Relaxed surfaces of TlHoW2O8 (C2/c)

Miller indices refer to the conventional cell with roughly a = 10.9 Å, b = 10.6 Å, c = 7.5 Å, beta = 130.1°. A slab's termination, or an adsorbate's site, needn't be the most stable one. Unless it was free, the lattice is the bulk crystal's, which may come from another functional.

A (110) slab (4 Ho, 32 O, 4 Tl and 8 W atoms), relaxed in r2SCAN:
48
Lattice="7.5171 0 0 3.475 6.5982 0 0 0 27.048" pbc="T T F"
O 7.047 3.214 7.724
O 4.061 3.267 7.91
O 10.584 6.5 7.898
O 5.478 5.419 8.07
O 7.855 6.526 8.256
Tl 1.849 1.584 8.39
W 7.123 4.85 8.53
W 3.459 4.866 8.587
Ho 5.636 1.663 8.684
O 9.231 4.364 8.838
O 6.77 4.446 10.206
O 3.973 5.067 10.271
O 6.969 1.349 10.523
O 4.366 2.178 10.541
O 3.177 0.012 11.818
O 1.713 2.174 11.799
Tl 9.141 4.926 11.787
Ho 5.411 4.814 11.986
W 3.868 1.617 12.172
W 7.596 1.559 12.189
O 5.484 1.041 12.709
O 6.873 3.256 12.696
O 4.083 6.491 12.779
O 3.868 3.462 12.918
O 3.082 1.503 14.13
O 8.983 3.923 14.339
O 6.342 5.072 14.269
O 7.594 1.709 14.352
W 3.082 3.348 14.876
W 6.871 3.406 14.859
Ho 1.539 0.151 15.062
O 5.237 2.791 15.249
O 3.773 4.953 15.23
Tl 5.327 0.038 15.261
O 2.584 2.787 16.507
O 7.498 3.616 16.525
O 7.697 0.519 16.842
O 6.452 6.497 16.777
O 5.236 0.601 18.21
Ho 8.831 3.302 18.364
W 3.491 0.099 18.461
W 7.345 0.115 18.518
Tl 5.101 3.381 18.658
O 10.087 5.037 18.792
O 4.947 6.144 18.978
O 2.889 1.698 19.138
O 7.358 5.064 19.15
O 7.42 1.751 19.324

A (22-1) slab (6 Ho, 48 O, 6 Tl and 12 W atoms), relaxed in r2SCAN:
72
Lattice="7.4574 0 0 0.6258 11.4227 0 0 0 28.0516" pbc="T T F"
O 7.609 3.436 6.783
W 7.563 3.693 8.47
O 7.94 10.149 8.628
O 5.854 4.181 8.907
O 1.57 4.714 8.909
Tl 3.348 10.286 8.903
O 0.518 2.128 9.248
O 5.648 8.806 9.351
Ho 3.693 4.537 9.534
O 5.007 0.144 9.847
O 4.129 6.648 9.856
W 6.816 10.195 9.94
O 3.49 2.443 10.25
O 6.805 6.31 10.519
W 5.494 7.421 10.8
O 7.969 10.947 11.218
Ho 0.815 1.47 11.305
O 6.144 2.144 11.283
Tl 1.723 7.275 11.439
O 3.923 9.137 11.373
W 4.481 1.548 11.49
O 6.749 8.878 11.464
O 2.717 0.366 11.6
O 3.176 4.769 11.687
O 5.052 6.959 12.49
O 5.492 11.407 12.611
Tl 6.479 4.519 12.807
W 3.736 10.243 12.753
O 4.134 2.639 12.885
O 1.509 2.83 12.946
O 2.082 9.815 13.254
Ho 7.268 10.1 13.325
W 2.764 4.278 13.363
O 0.087 0.873 13.631
O 1.459 5.468 13.68
O 4.828 9.403 13.95
O 7.384 7.93 14.101
O 2.669 0.443 14.372
O 4.041 5.038 14.421
W 1.365 1.633 14.689
Ho 4.943 7.234 14.727
O 2.672 7.519 14.797
O 2.62 3.081 15.106
Tl 5.107 1.392 15.245
O 7.452 3.272 15.167
W 1.018 7.091 15.299
O 6.72 5.926 15.441
O 7.16 10.374 15.562
O 0.953 1.142 16.364
O 1.411 5.544 16.452
W 7.105 4.362 16.562
O 5.463 8.455 16.588
Tl 3.032 10.059 16.613
Ho 3.313 4.441 16.747
O 0.832 8.196 16.679
O 5.442 3.767 16.768
O 4.243 6.387 16.833
W 6.718 9.912 17.251
O 5.407 11.024 17.532
O 0.638 3.468 17.801
W 5.396 7.139 18.112
O 6.579 5.767 18.204
O 0.625 10.685 18.196
Ho 0.435 1.374 18.518
O 6.564 8.527 18.701
O 3.61 3.783 18.804
O 2.559 1.196 19.143
O 5.732 1.73 19.145
Tl 1.407 7.048 19.148
O 4.272 7.184 19.424
W 4.023 2.218 19.582
O 3.977 2.475 21.269

A (021) slab (6 Ho, 48 O, 6 Tl and 12 W atoms), relaxed in r2SCAN:
72
Lattice="7.7379 0 0 -0.6031 10.6516 0 0 0 28.3411" pbc="T T F"
O 5.939 1.513 7.652
Tl 3.471 1.672 7.883
O 5.197 6.471 8.529
O 0.621 6.301 8.83
O 0.046 3.177 8.96
W 6.572 1.958 9.236
O 4.899 3.166 9.382
W 6.664 6.464 9.513
O 7.575 0.515 9.707
Ho 2.704 6.654 9.707
O 4.731 0.466 9.963
O 6.693 8.034 10.334
O 3.622 8.489 10.324
O 3.604 5.113 10.811
O 6.338 5.259 10.785
W 4.518 3.575 11.191
O 6.18 2.4 11.25
Ho -0.174 9.839 11.277
W 3.836 10.012 11.283
O 3.137 2.49 11.428
Tl 0.796 3.964 11.482
O 1.537 7.044 11.503
O 1.968 10.427 11.532
O 5.511 9.994 12.035
O 0.714 1.167 12.515
O 4.298 0.679 12.951
O 4.997 3.761 12.972
Tl 5.625 6.918 12.961
O 3.243 8.555 12.973
W 2.446 1.136 13.162
O 0.289 8.645 13.212
W 1.952 7.358 13.266
Ho 6.325 1.646 13.381
O 2.993 5.966 13.678
O 0.337 5.9 13.815
O 2.615 2.658 14.051
O -0.125 3.264 14.29
O 2.153 0.022 14.527
O 6.631 10.608 14.663
Ho 3.903 4.276 14.96
O 1.598 7.928 15.129
W -0.066 9.215 15.075
W 0.044 4.786 15.18
O 5.23 2.161 15.369
O 5.93 5.243 15.39
O 6.382 8.019 15.368
Tl 3.999 9.656 15.38
O 1.775 4.755 15.826
O 4.114 6.579 16.306
O -0.082 6.146 16.809
O 0.35 9.53 16.838
Tl 1.693 1.958 16.859
O 7.09 3.432 16.913
O 4.047 3.522 17.091
W 5.788 6.561 17.058
Ho 2.06 6.735 17.064
W 5.709 2.347 17.15
O 6.624 0.809 17.53
O 3.89 0.663 17.556
O 6.002 8.084 18.017
O 2.931 8.54 18.007
O 5.497 5.456 18.378
O 2.653 5.407 18.634
Ho 6.921 9.92 18.634
W 2.96 10.109 18.828
O 5.328 2.756 18.959
W 3.655 3.964 19.106
O 2.443 2.745 19.381
O 1.266 10.272 19.511
O 4.427 10.102 19.812
Tl 6.757 4.25 20.458
O 4.289 4.409 20.69
